Relaxed structures from a DFT study of an O vacancy near the interface of monoclinic ZrO2(001) on amorphous SiO2

They can include metastable forms and reference structures, such as a clean host or a free molecule. Learned potentials proposed many of the starting structures, and made any amorphous part.

A periodic cell (O177Si39Zr50, charge -2), relaxed in HSE06:
266
Lattice="11.5549 0 0 0.1303 11.6515 0 0 0 26.6745" pbc="T T T"
O 10.628 1.836 0.145
O 0.553 4.123 0.093
O 2.897 8.71 0.132
O 8.034 8.895 0.139
O 3.509 11.422 0.089
O 1.18 6.81 0.219
O 6.262 4.202 0.347
O 2.804 2.306 0.516
O 9.747 5.358 0.55
O 0.599 9.391 0.528
O 7.513 0.269 0.671
O 5.46 7.11 0.849
Zr 5.747 11.484 0.769
Zr 10.098 9.082 1.026
Zr 3.544 6.839 1.06
Zr 0.822 2.251 1.284
Zr 7.857 4.519 1.292
Zr 9.196 0.793 1.45
Zr 4.811 3.227 1.439
Zr 0.158 5.643 1.633
Zr 2.47 10.19 1.601
Zr 6.881 8.05 1.735
O 1.24 0.331 1.802
O 8.416 2.711 1.839
O 3.699 4.926 1.792
O 10.75 7.418 2.04
O 5.978 9.819 1.963
O 5.533 1.466 2.38
O 10.21 10.786 2.422
O 7.816 6.216 2.488
O 0.929 3.817 2.581
O 3.34 8.455 2.618
O 10.938 1.757 2.78
O 1.778 6.322 2.809
O 8.723 8.724 2.763
O 3.957 11.058 2.763
O 6.38 4.031 2.865
O 3.576 2.875 3.242
O 8.223 0.576 3.327
O 10.437 5.17 3.257
O 1.276 9.832 3.279
O 5.973 7.641 3.565
Zr 0.245 0.012 3.701
Zr 2.674 4.642 3.747
Zr 7.23 2.319 3.757
Zr 9.596 7.037 3.772
Zr 4.923 9.421 3.873
Zr 4.039 1.051 4.059
Zr 10.966 3.387 4.203
Zr 6.394 5.733 4.226
Zr 1.825 8.022 4.177
Zr 8.768 10.396 4.157
O 1.967 0.801 4.433
O 4.387 5.402 4.516
O 6.768 10.104 4.521
O 8.955 3.07 4.551
O 11.35 7.607 4.603
O 5.906 1.4 5.048
O 1.318 3.669 5.136
O 8.302 5.993 5.13
O 10.669 10.66 5.058
O 3.682 8.24 5.194
O 4.375 10.918 5.328
O 11.27 1.488 5.38
O 6.7 3.823 5.439
O 2.109 6.095 5.436
O 9.079 8.472 5.43
O 3.625 2.096 5.926
O 1.419 9.047 5.938
O 10.591 4.441 5.986
O 8.393 11.37 5.976
O 6.022 6.624 6.099
Zr 1.636 1.716 6.337
Zr 8.562 4.119 6.397
Zr 3.974 6.39 6.424
Zr 11.005 8.682 6.397
Zr 6.336 10.907 6.389
Zr 9.986 0.429 6.732
Zr 5.368 2.751 6.74
Zr 0.801 5.092 6.816
Zr 7.748 7.481 6.839
Zr 3.275 9.718 6.76
O 2.204 11.539 7.089
O 9.066 2.283 7.183
O 4.423 4.558 7.19
O 11.45 6.898 7.279
O 10.959 10.378 7.645
O 6.246 1.074 7.713
O 1.659 3.376 7.753
O 8.626 5.732 7.806
O 4 7.966 7.852
O 0.13 1.281 7.997
O 7.097 3.668 8.034
O 4.819 10.621 8.011
O 2.47 5.928 8.076
O 9.494 8.227 8.104
O 2.017 9.357 8.518
O 8.905 0.123 8.566
O 4.295 2.446 8.572
O 11.229 4.724 8.652
O 6.732 7.137 8.687
Zr 7.969 1.904 8.933
Zr 5.74 8.909 8.917
Zr 1.124 11.17 8.9
Zr 3.356 4.228 9.006
Zr 10.332 6.557 9.116
Zr 4.775 0.604 9.321
Zr 9.374 9.936 9.336
Zr 0.161 2.905 9.401
Zr 7.167 5.278 9.438
Zr 2.518 7.626 9.466
O 2.74 0.232 9.725
O 9.719 2.444 9.942
O 5.156 4.958 9.896
O 7.469 9.521 9.892
O 0.539 7.16 9.961
O 11.282 10.208 10.199
O 6.651 0.857 10.311
O 2.018 3.193 10.349
O 9.012 5.399 10.421
O 4.421 7.789 10.465
O 0.481 0.977 10.594
O 7.394 3.328 10.565
O 5.2 10.327 10.569
O 2.862 5.609 10.667
O 9.78 7.905 10.837
O 4.359 1.647 11.112
O 2.105 8.957 11.123
O 9.017 11.056 11.182
O 11.339 3.917 11.297
Zr 2.343 1.207 11.555
Zr 9.286 3.669 11.616
Zr 4.751 6.01 11.635
O 6.762 6.225 11.577
Zr 0.102 8.328 11.736
Zr 7.122 10.521 11.684
Zr 6.181 2.229 11.818
Zr 10.817 11.624 11.837
Zr 3.853 9.564 11.905
Zr 1.572 4.627 12.051
O 3.055 11.254 12.414
O 5.045 3.877 12.54
Zr 8.483 7.114 12.464
O 7.652 8.861 12.541
O 1.473 6.955 12.582
O 11.095 9.93 12.727
O 7.233 0.698 12.948
O 9.693 1.639 12.884
O 2.568 2.92 12.898
O 7.685 3.103 13.08
O 9.452 4.992 13.132
O 3.991 7.846 13.074
O 0.658 0.621 13.213
O 5.492 10.602 13.152
O 3.319 5.486 13.291
O 10.577 7.143 13.298
Si 4.032 3.121 13.569
Si 2.722 6.965 13.601
O 4.791 1.612 13.664
Si 8.29 1.725 13.687
O 0.496 4.853 13.685
Si 10.686 5.633 13.98
Si 5.037 0.063 14.27
O 1.569 9.869 14.31
O 8.155 6.966 14.478
Si 0.785 11.326 14.501
O 3.951 3.59 15.076
O 2.273 7.446 15.095
O 10.844 11.048 15.121
O 3.915 11.182 15.107
O 8.188 1.708 15.321
O 6.121 0.253 15.45
O 10.508 5.379 15.587
Si 1.618 8.846 15.574
O 9.061 9.133 15.711
O 1.459 0.332 15.777
Si 8.327 7.681 15.886
O 11.647 8.718 16.08
Si 10.45 9.825 16.109
Si 6.885 1.393 16.274
Si 2.888 11.183 16.325
O 5.985 2.738 16.525
Si 4.592 3.587 16.536
O 6.883 7.885 16.569
O 2.506 9.636 16.691
O 4.744 5.148 16.918
Si 10.369 5.84 17.12
O 9.143 6.883 17.072
O 3.477 2.927 17.496
O 3.365 0.276 17.616
O 0.186 6.548 17.61
O 10.342 10.416 17.598
O 7.218 0.762 17.732
O 4.639 7.733 17.731
Si 6.14 8.363 17.895
Si 4.221 6.19 18.041
O 6.357 9.956 17.986
O 10.135 4.679 18.276
O 2.643 6.085 18.289
Si 3.052 1.663 18.387
O 1.485 1.696 18.75
Si 7.072 11.181 18.769
Si 1.184 6.434 18.863
Si 10.128 10.716 19.151
O 6.672 7.765 19.319
O 5 5.725 19.375
O 8.523 10.815 19.42
O 10.779 0.428 19.519
O 3.982 1.73 19.691
O 1.235 7.814 19.681
Si 10.794 4.413 19.762
O 0.616 5.268 19.833
Si 0.377 1.483 19.913
O 6.005 11.528 19.932
O 10.808 9.541 20.043
O 11.156 2.879 20.078
Si 6.165 6.492 20.174
O 7.407 5.504 20.4
O 1.818 10.207 20.508
Si 0.698 9.025 20.577
Si 4.827 0.821 20.715
O 9.816 4.858 20.975
O 1.179 0.988 21.251
O 3.683 0.003 21.565
O 5.794 1.793 21.551
Si 8.357 5.037 21.619
O 5.502 6.885 21.605
Si 2.212 11.325 21.631
O 5.256 4.275 22.101
O 0.557 8.582 22.13
O 7.76 3.618 22.197
Si 6.25 3.045 22.446
Si 5.083 5.771 22.708
O 8.348 6.22 22.747
O 1.755 10.693 23.069
O 3.595 5.9 23.255
Si 0.773 9.433 23.496
O 6.076 2.491 23.959
O 6.083 5.915 23.964
O 10.898 9.936 24.022
Si 7.49 6.672 24.074
O 7.229 8.239 24.333
O 10.229 0.711 24.437
O 11.362 2.997 24.52
O 1.742 4.702 24.46
O 8.392 10.478 24.576
O 3.569 1.461 24.669
Si 3.248 5.208 24.695
O 1.365 8.511 24.677
O 10.828 5.525 24.843
Si 9.913 10.862 24.895
Si 4.842 2.454 24.995
O 4.194 3.925 25.008
Si 0.358 4.381 25.166
Si 11.218 1.614 25.305
O 8.272 6.078 25.356
Si 7.382 9.486 25.395
O 1.164 1.049 25.711
O 6.054 10.273 25.82
O 3.472 6.231 25.86
Si 9.806 6.263 25.859
Si 2.792 1.097 26.056
O 10.242 7.776 26.079
Si 1.398 8.299 26.286
O 5.276 1.869 26.448
O 10.063 10.841 26.503

A periodic cell (O355Si78Zr100, charge +2), relaxed in HSE06:
533
Lattice="11.6852 11.6515 0 -11.4247 11.6515 0 0 0 26.6745" pbc="T T T"
O 0.549 4.127 0.097
O 2.898 8.717 0.125
O -3.528 8.917 0.123
O 8.044 8.909 0.143
O -8.07 11.437 0.116
O 3.488 11.428 0.098
O -0.816 13.503 0.141
O 0.682 15.777 0.083
O 3.026 20.379 0.123
O -0.963 1.851 0.161
O 1.194 6.818 0.246
O 1.326 18.472 0.241
O 6.375 15.847 0.35
O -5.193 15.851 0.365
O 0.603 9.391 0.526
O 2.942 13.958 0.54
O 0.729 21.044 0.534
O -1.815 5.355 0.565
O -3.906 11.939 0.641
O -8.617 13.965 0.557
O -1.686 17.007 0.561
Zr -5.79 11.496 0.652
Zr 5.75 11.505 0.718
O 7.638 11.95 0.676
O -6.068 7.106 0.798
O 5.481 7.155 0.771
Zr 3.572 6.843 0.993
Zr -1.462 9.085 0.996
Zr 3.698 18.501 0.988
Zr -1.327 20.737 1.002
Zr 0.803 2.262 1.275
Zr -3.714 4.535 1.277
Zr 0.942 13.909 1.258
Zr -3.581 16.17 1.277
Zr -2.223 12.447 1.423
Zr 9.327 12.438 1.448
Zr -6.646 14.877 1.425
Zr 4.906 14.892 1.404
Zr 0.15 5.647 1.619
Zr -9.12 10.199 1.582
Zr 2.433 10.195 1.566
Zr 0.283 17.288 1.601
Zr -4.679 8.074 1.687
Zr 6.889 8.055 1.696
O 3.703 4.96 1.83
O -10.22 11.983 1.831
O 1.35 11.979 1.816
O -3.037 14.361 1.849
O 3.81 16.609 1.803
O -5.641 9.832 1.911
O 8.509 14.363 1.881
O 6.026 9.855 2.015
O -0.81 7.427 2.058
O -0.682 19.07 2.051
O -1.345 10.798 2.437
O -5.914 13.143 2.402
O 5.632 13.156 2.396
O -3.752 6.235 2.487
O 10.187 10.796 2.454
O -3.619 17.879 2.498
O 0.924 3.827 2.59
O -8.25 8.463 2.61
O 3.323 8.466 2.614
O 1.05 15.476 2.575
O -2.851 8.74 2.748
O -0.64 1.768 2.794
O 8.711 8.73 2.781
O -7.666 11.062 2.831
O 3.937 11.06 2.762
O -0.495 13.414 2.779
O 1.853 17.984 2.849
O 1.738 6.33 2.858
O -5.045 15.707 2.88
O 6.497 15.721 2.867
O 3.672 14.545 3.24
O -1.135 5.173 3.269
O 1.274 9.831 3.304
O -3.234 12.21 3.304
O -7.862 14.539 3.269
O -1.005 16.81 3.258
O 1.378 21.484 3.304
O 8.281 12.185 3.363
O 5.899 7.62 3.49
O -5.63 7.659 3.515
Zr 2.668 4.668 3.749
Zr -1.969 7.041 3.747
Zr -11.207 11.667 3.702
Zr 0.346 11.657 3.688
Zr -4.223 13.957 3.722
Zr 7.363 14.007 3.708
Zr 2.784 16.328 3.736
Zr -1.816 18.673 3.73
Zr -6.67 9.448 3.78
Zr 4.888 9.427 3.777
Zr 4.095 12.741 4.006
Zr -2.812 10.399 4.119
Zr 8.729 10.37 4.149
Zr -7.421 12.73 4.056
Zr -0.597 3.403 4.195
Zr -5.188 5.769 4.196
Zr 1.8 8.016 4.161
Zr -0.457 15.034 4.182
Zr -5.045 17.402 4.193
Zr 1.925 19.675 4.154
O 2.089 12.453 4.44
O -4.829 10.107 4.503
O -9.471 12.453 4.457
O 4.498 17.077 4.535
O -2.613 3.07 4.552
O 4.401 5.417 4.562
O -0.21 7.614 4.616
O -2.473 14.67 4.551
O -0.097 19.279 4.611
O 6.717 9.941 4.719
O 1.309 3.686 5.149
O -3.289 5.988 5.15
O -0.927 10.644 5.076
O 10.581 10.65 5.088
O -5.528 12.988 5.07
O 6.022 12.985 5.051
O 1.448 15.325 5.14
O -7.893 8.336 5.199
O 3.688 8.332 5.208
O -3.12 17.578 5.155
O 4.393 10.858 5.332
O -0.302 1.471 5.392
O -2.497 8.441 5.416
O -7.116 10.812 5.394
O -0.15 13.117 5.387
O -4.737 15.447 5.442
O 6.802 15.449 5.426
O -2.391 20.055 5.447
O 2.133 6.126 5.47
O 2.226 17.784 5.458
O -7.804 13.74 5.942
O 3.767 13.746 5.92
O -0.974 4.434 6.005
O 1.401 9.06 5.961
O 8.313 11.349 6.03
O -3.196 11.407 5.955
O -0.836 16.062 5.995
O 1.503 20.719 5.952
O -5.554 6.671 6.086
O 6.061 6.785 6.076
Zr 6.279 11.301 6.21
Zr 1.61 1.751 6.334
Zr -5.206 11.047 6.34
Zr 1.756 13.401 6.333
Zr -3.005 4.103 6.392
Zr 3.988 6.403 6.436
Zr -0.601 8.675 6.392
Zr -2.849 15.645 6.379
Zr 4.087 18.088 6.422
Zr -0.459 20.338 6.394
Zr -1.426 12.044 6.741
Zr 0.785 5.107 6.83
Zr -3.793 7.413 6.825
Zr -8.415 9.748 6.786
Zr 3.15 9.719 6.769
Zr 10.112 12.08 6.762
Zr -6.063 14.418 6.753
Zr 5.459 14.508 6.768
Zr 0.914 16.754 6.823
Zr -3.515 18.863 6.791
O -9.388 11.546 7.089
O 2.261 11.546 7.103
O 4.464 4.599 7.212
O -4.76 9.205 7.155
O -2.342 13.874 7.199
O 9.164 13.907 7.169
O 4.543 16.264 7.219
O -0.117 6.917 7.294
O -0.03 18.562 7.286
O -0.559 10.361 7.675
O -5.176 12.717 7.697
O 6.344 12.794 7.697
O -0.485 22.011 7.687
O 1.661 3.395 7.76
O -2.914 5.725 7.809
O -7.53 8.043 7.811
O 4.066 8.02 7.834
O 5.17 10.423 7.843
O 1.784 15.047 7.751
O -2.762 17.296 7.795
O 0.107 1.291 7.998
O -6.713 10.602 7.98
O 0.282 12.924 7.993
O 7.225 15.331 8.041
O 2.495 5.957 8.095
O -2.101 8.256 8.081
O -4.312 15.281 8.052
O 2.599 17.623 8.088
O -2.032 19.89 8.067
O 2.07 9.373 8.547
O 2.143 21.034 8.544
O 6.76 7.148 8.64
O -2.53 11.715 8.553
O 9.035 11.761 8.578
O -7.118 14.109 8.577
O 4.409 14.115 8.585
O -0.313 4.75 8.668
O -4.843 7.095 8.727
O -0.18 16.398 8.674
Zr -10.449 11.212 8.937
Zr 1.121 11.199 8.93
Zr 3.353 4.24 9.032
Zr -5.828 8.889 8.998
Zr -3.437 13.522 8.965
Zr 8.12 13.563 8.954
Zr 3.465 15.918 9.046
Zr -1.248 6.565 9.125
Zr 5.636 8.786 9.133
Zr -1.081 18.218 9.15
Zr -6.688 12.261 9.327
Zr 4.879 12.274 9.319
Zr 0.162 2.928 9.425
Zr -2.096 9.913 9.402
Zr 9.451 9.921 9.386
Zr 0.29 14.571 9.42
Zr -4.404 5.268 9.486
Zr 2.477 7.604 9.517
Zr -4.273 16.885 9.493
Zr 2.651 19.287 9.497
O 7.415 9.643 9.629
O -8.695 11.907 9.71
O 2.902 11.863 9.704
O -4.088 9.598 9.788
O -1.838 2.461 9.924
O -1.702 14.081 9.938
O -6.271 16.588 9.922
O 5.27 16.582 9.927
O 0.539 7.154 9.979
O 0.67 18.816 9.975
O -0.211 10.228 10.233
O -0.094 21.881 10.238
O -4.791 12.509 10.299
O 6.757 12.5 10.283
O 2.025 3.211 10.356
O -2.541 5.417 10.443
O -7.111 7.811 10.433
O 2.152 14.858 10.353
O -2.413 17.076 10.432
O 4.436 7.792 10.477
O 0.473 0.994 10.606
O -6.354 10.307 10.568
O 5.153 10.295 10.569
O 0.636 12.633 10.595
O -4.018 14.975 10.584
O 7.532 14.962 10.578
O 2.884 5.628 10.7
O 2.99 17.293 10.687
O -1.764 7.959 10.791
O -1.642 19.626 10.777
O -7.073 13.291 11.107
O 4.493 13.277 11.077
O 2.122 8.908 11.166
O -2.512 11.043 11.184
O 9.021 11.005 11.171
O 2.255 20.57 11.152
O -0.223 3.904 11.304
O -0.094 15.552 11.297
Zr -2.269 3.66 11.648
O -4.807 6.182 11.591
Zr 7.1 10.561 11.625
Zr -9.091 12.86 11.589
Zr 2.477 12.865 11.579
O -4.676 17.821 11.557
Zr 4.746 5.92 11.729
Zr -4.426 10.536 11.671
Zr -2.137 15.295 11.656
Zr 4.876 17.621 11.694
Zr 0.103 8.305 11.787
Zr -5.251 13.859 11.843
Zr 6.308 13.882 11.836
Zr 0.25 19.975 11.773
Zr -7.673 9.541 11.946
Zr -0.716 11.627 11.883
Zr 10.824 11.624 11.885
Zr 3.853 9.542 11.992
Zr 1.559 4.619 12.097
Zr 1.692 16.28 12.089
O 7.519 8.808 12.303
O -3.955 8.834 12.439
O -8.501 11.229 12.374
O 3.053 11.241 12.392
Zr -2.954 18.753 12.446
Zr -3.087 7.094 12.485
O 5.161 15.52 12.547
O 1.472 6.913 12.618
O -6.393 15.52 12.561
O 1.6 18.584 12.62
O -0.482 9.911 12.734
O -0.366 21.563 12.736
O 2.567 2.902 12.91
O -4.171 12.337 12.931
O 7.377 12.338 12.911
O -1.732 13.308 12.877
O 9.814 13.292 12.868
O 2.701 14.558 12.898
O -7.541 7.769 13.044
O 4.008 7.756 13.064
O -6.052 10.607 13.136
O 5.505 10.614 13.128
O -3.753 14.737 13.092
O 7.801 14.738 13.089
O -2.013 16.642 13.136
O -2.131 4.975 13.151
O -10.741 12.261 13.202
O 0.818 12.263 13.209
O -0.866 18.767 13.229
O 3.296 5.432 13.343
O -0.99 7.108 13.256
O 3.428 17.097 13.323
Si 2.719 6.925 13.647
O -6.626 13.245 13.646
O 4.919 13.249 13.632
Si -7.401 14.748 13.609
Si 4.157 14.761 13.6
Si 2.857 18.591 13.635
O 0.459 4.815 13.692
Si -3.132 13.367 13.71
Si 8.418 13.362 13.701
O 0.581 16.476 13.675
Si -0.893 5.615 14.004
Si -0.769 17.279 13.985
O 1.59 9.869 14.303
Si -6.368 11.7 14.289
Si 5.183 11.709 14.279
O 1.715 21.529 14.301
O -3.278 18.711 14.416
O -3.399 7.005 14.456
Si -10.729 11.344 14.526
Si 0.825 11.337 14.527
O 2.287 7.455 15.113
O -7.618 11.138 15.097
O -0.68 11.07 15.112
O 3.935 11.142 15.09
O 10.877 11.081 15.116
O -7.487 15.188 15.112
O 4.071 15.201 15.102
O 2.431 19.118 15.105
O -3.219 13.343 15.331
O 8.332 13.34 15.321
O -5.278 11.908 15.443
O 6.272 11.916 15.433
O -1.058 5.401 15.597
Si 1.628 8.859 15.592
O -0.931 17.065 15.58
Si 1.755 20.515 15.585
O -2.478 9.157 15.66
O 9.07 9.18 15.656
O -9.907 12.017 15.764
O 1.644 12.005 15.77
Si -3.224 7.719 15.884
Si -3.098 19.39 15.864
O 0.219 20.382 16.047
O 0.096 8.735 16.064
Si -1.099 9.847 16.106
Si -0.966 21.504 16.102
Si -8.628 11.194 16.341
Si 2.93 11.19 16.339
Si -4.526 13.04 16.302
Si 7.027 13.045 16.295
O -4.674 7.918 16.537
O 6.877 7.923 16.524
O -5.421 14.39 16.519
O 6.133 14.395 16.512
Si -6.816 15.237 16.57
Si 4.737 15.243 16.563
O -9.055 9.659 16.701
O 2.516 9.653 16.7
O 4.757 5.158 16.888
O 4.882 16.812 16.891
O -2.279 18.582 17.028
Si -1.186 5.867 17.141
O -2.407 6.919 17.056
Si -1.059 17.528 17.126
O 3.637 14.594 17.537
O 0.192 6.571 17.609
O -1.225 10.43 17.586
O 10.344 10.425 17.588
O 3.56 11.95 17.599
O -7.998 11.951 17.601
O -7.914 14.596 17.551
O 0.319 18.227 17.601
O -6.906 7.736 17.718
O 4.649 7.732 17.71
O 7.346 12.408 17.74
O -4.207 12.407 17.75
Si -5.408 8.365 17.889
Si 6.146 8.364 17.88
Si 4.23 6.191 18.027
O -5.191 9.956 17.989
O 6.363 9.956 17.981
Si 4.358 17.846 18.032
O -1.427 4.704 18.282
O 2.65 6.085 18.26
O -1.306 16.368 18.27
O 2.778 17.742 18.265
Si -8.347 13.314 18.415
Si 3.21 13.315 18.409
O 1.506 1.658 18.746
O 1.64 13.309 18.746
Si -4.477 11.168 18.791
Si 7.077 11.169 18.782
Si 1.2 6.434 18.859
Si 1.324 18.089 18.855
Si -1.421 10.712 19.152
Si 10.135 10.713 19.151
O -4.854 7.741 19.291
O 6.698 7.741 19.283
O 5.014 5.714 19.353
O -3.023 10.805 19.428
O 8.531 10.806 19.417
O 5.145 17.367 19.356
O -0.633 12.068 19.52
O 10.92 12.071 19.52
O 1.266 7.808 19.686
O -7.434 13.36 19.725
O 4.13 13.368 19.716
Si -0.626 16.065 19.747
O 1.384 19.459 19.689
Si -0.746 4.41 19.758
O 0.631 5.264 19.818
O 0.752 16.917 19.81
Si 0.389 1.474 19.909
O 6.01 11.506 19.945
Si 0.517 13.128 19.905
O -0.381 2.875 20.049
O -0.735 9.521 20.016
O -5.546 11.503 19.954
O -0.259 14.528 20.032
O -0.609 21.178 20.023
Si 6.183 6.479 20.15
Si -5.367 6.475 20.152
O -4.13 5.486 20.4
O -4.005 17.142 20.402
O -9.733 10.201 20.525
O 1.821 10.207 20.516
Si 0.707 9.019 20.567
Si 0.831 20.671 20.574
Si -6.59 12.445 20.743
Si 4.967 12.448 20.735
O -1.715 4.842 20.983
O -1.593 16.494 20.977
O -10.239 12.64 21.257
O 1.313 12.644 21.256
Si -3.178 5.012 21.613
O -6.031 6.869 21.587
O 5.514 6.873 21.583
Si -9.343 11.324 21.641
Si 2.212 11.327 21.633
O -7.738 11.64 21.6
O 3.816 11.644 21.588
O -5.616 13.415 21.578
O 5.941 13.407 21.581
Si -3.053 16.671 21.615
O 0.548 8.582 22.126
O -6.159 15.908 22.103
O 5.404 15.903 22.096
O 0.664 20.237 22.133
O 7.91 15.246 22.199
O -3.652 15.257 22.206
Si -5.159 14.682 22.442
Si 6.402 14.677 22.439
Si 5.09 5.762 22.679
Si 5.228 17.405 22.678
O -3.191 6.182 22.763
O -3.066 17.847 22.761
O -9.818 10.7 23.086
O 1.749 10.696 23.08
O 3.598 5.878 23.232
O 3.735 17.519 23.227
Si 0.779 9.428 23.482
Si 0.893 21.086 23.488
O -5.483 5.908 23.962
O -5.347 14.144 23.97
O 6.215 14.151 23.972
O -5.357 17.573 23.96
Si -4.066 6.644 24.06
O -0.641 9.919 24.06
Si -3.94 18.308 24.062
O -0.529 21.577 24.066
O -4.305 8.22 24.316
O 7.242 8.23 24.338
O -1.19 12.361 24.435
O -0.221 3.009 24.529
O 1.738 4.692 24.46
O 10.353 12.365 24.453
O -0.08 14.661 24.511
O 1.873 16.351 24.456
O -3.153 10.484 24.566
O 8.382 10.495 24.597
Si 3.248 5.193 24.66
O 1.365 8.492 24.671
O -7.875 13.115 24.686
O 3.693 13.114 24.672
Si 3.384 16.847 24.661
O 1.483 20.152 24.674
O -0.726 5.539 24.858
Si -1.632 10.864 24.887
Si 9.908 10.868 24.901
O -0.598 17.19 24.852
Si -6.589 14.105 24.979
Si 4.974 14.104 24.98
O -7.241 15.571 25.041
O 4.314 15.57 25.058
Si 0.485 16.039 25.146
Si 0.352 4.386 25.159
Si -0.364 1.633 25.314
Si -4.16 9.475 25.345
Si -0.22 13.283 25.293
O -3.305 6.072 25.38
Si 7.385 9.476 25.379
O -3.174 17.729 25.376
O 3.462 6.221 25.838
O -5.495 10.271 25.77
O 6.055 10.254 25.846
O 1.283 12.747 25.755
O -10.283 12.754 25.779
O 3.598 17.889 25.826
Si -1.767 6.253 25.86
Si -1.637 17.907 25.856
O -1.322 7.764 26.108
Si -8.643 12.769 26.073
Si 2.92 12.762 26.055
O -1.186 19.416 26.11
Si 1.4 8.295 26.268
Si 1.528 19.954 26.271
O -6.16 13.51 26.446
O 5.398 13.505 26.448
O -1.499 10.853 26.511
O 10.049 10.857 26.527
